Relaxed crystal structures

RbAs (P212121), relaxed in PBE:
{"group": "P2_12_12_1", "cell": {"a": 6.731, "b": 7.078, "c": 12.266}, "sites": [["Rb", "4a", 0.0988, 0.109, 0.4179], ["Rb", "4a", 0.1674, 0.3558, 0.7882], ["As", "4a", 0.0907, 0.5749, 0.5315], ["As", "4a", 0.1685, 0.1842, 0.1055]]}

BaSn (P212121), relaxed in PBE:
{"group": "P2_12_12_1", "cell": {"a": 7.121, "b": 6.973, "c": 12.664}, "sites": [["Ba", "4a", 0.0831, 0.0898, 0.4308], ["Ba", "4a", 0.1738, 0.349, 0.7833], ["Sn", "4a", 0.0863, 0.5513, 0.5347], ["Sn", "4a", 0.1774, 0.1448, 0.1437]]}

BaGe (P212121), relaxed in PBE:
{"group": "P2_12_12_1", "cell": {"a": 6.665, "b": 6.701, "c": 11.829}, "sites": [["Ba", "4a", 0.0845, 0.0973, 0.4256], ["Ba", "4a", 0.1679, 0.3442, 0.7863], ["Ge", "4a", 0.0889, 0.5602, 0.5315], ["Ge", "4a", 0.174, 0.1597, 0.1283]]}

BaAs (Pnma), relaxed in PBE:
{"group": "Pnma", "cell": {"a": 11.993, "b": 6.339, "c": 6.752}, "sites": [["Ba", "4c", 0.019, 0.25, 0.1834], ["Ba", "4c", 0.3069, 0.25, 0.95], ["As", "4c", 0.0805, 0.25, 0.6762], ["As", "4c", 0.2591, 0.25, 0.4778]]}

BaAs (P41212), relaxed in PBE:
{"group": "P4_12_12", "cell": {"a": 6.124, "c": 16.236}, "sites": [["Ba", "8b", 0.7064, -0.0226, 0.8754], ["As", "8b", 0.7145, 0.4778, 0.9569]]}

BaSrAs2 (P212121), relaxed in PBE:
{"group": "P2_12_12_1", "cell": {"a": 5.989, "b": 5.98, "c": 15.798}, "sites": [["Ba", "4a", 0.9512, 0.98, -0.0002], ["Sr", "4a", 0.2205, 0.7122, 0.249], ["As", "4a", 0.9582, 0.4811, 0.087], ["As", "4a", 0.718, 0.722, 0.1777]]}

SrLaAsTe (P4/mmm), relaxed in PBE:
{"group": "P4/mmm", "cell": {"a": 4.524, "c": 6.512}, "sites": [["Sr", "1a", 0, 0, 0], ["La", "1d", 0.5, 0.5, 0.5], ["As", "1b", 0, 0, 0.5], ["Te", "1c", 0.5, 0.5, 0]]}

SrSnTe2 (P212121), relaxed in PBE:
{"group": "P2_12_12_1", "cell": {"a": 6.63, "b": 6.624, "c": 13.306}, "sites": [["Sn", "4a", 0.2665, 0.0218, 0.4879], ["Sr", "4a", 0.2502, 0.4965, 0.7502], ["Te", "4a", 0.2304, 0.4873, 0.5001], ["Te", "4a", 0.2511, 0.0044, 0.2579]]}

CaSnTe2 (P4/mmm), relaxed in PBE:
{"group": "P4/mmm", "cell": {"a": 4.532, "c": 6.418}, "sites": [["Ca", "1a", 0, 0, 0], ["Sn", "1d", 0.5, 0.5, 0.5], ["Te", "1b", 0, 0, 0.5], ["Te", "1c", 0.5, 0.5, 0]]}

BaSb (P41212), relaxed in PBE:
{"group": "P4_12_12", "cell": {"a": 6.559, "c": 17.008}, "sites": [["Ba", "8b", 0.7113, 0.9694, 0.8757], ["Sb", "8b", 0.7202, 0.4681, 0.9518]]}

BaPb (P212121), relaxed in PBE:
{"group": "P2_12_12_1", "cell": {"a": 7.285, "b": 6.999, "c": 12.964}, "sites": [["Ba", "4a", 0.0794, 0.0818, 0.4334], ["Ba", "4a", 0.1756, 0.3623, 0.7872], ["Pb", "4a", 0.0816, 0.5419, 0.5387], ["Pb", "4a", 0.1787, 0.1336, 0.1514]]}
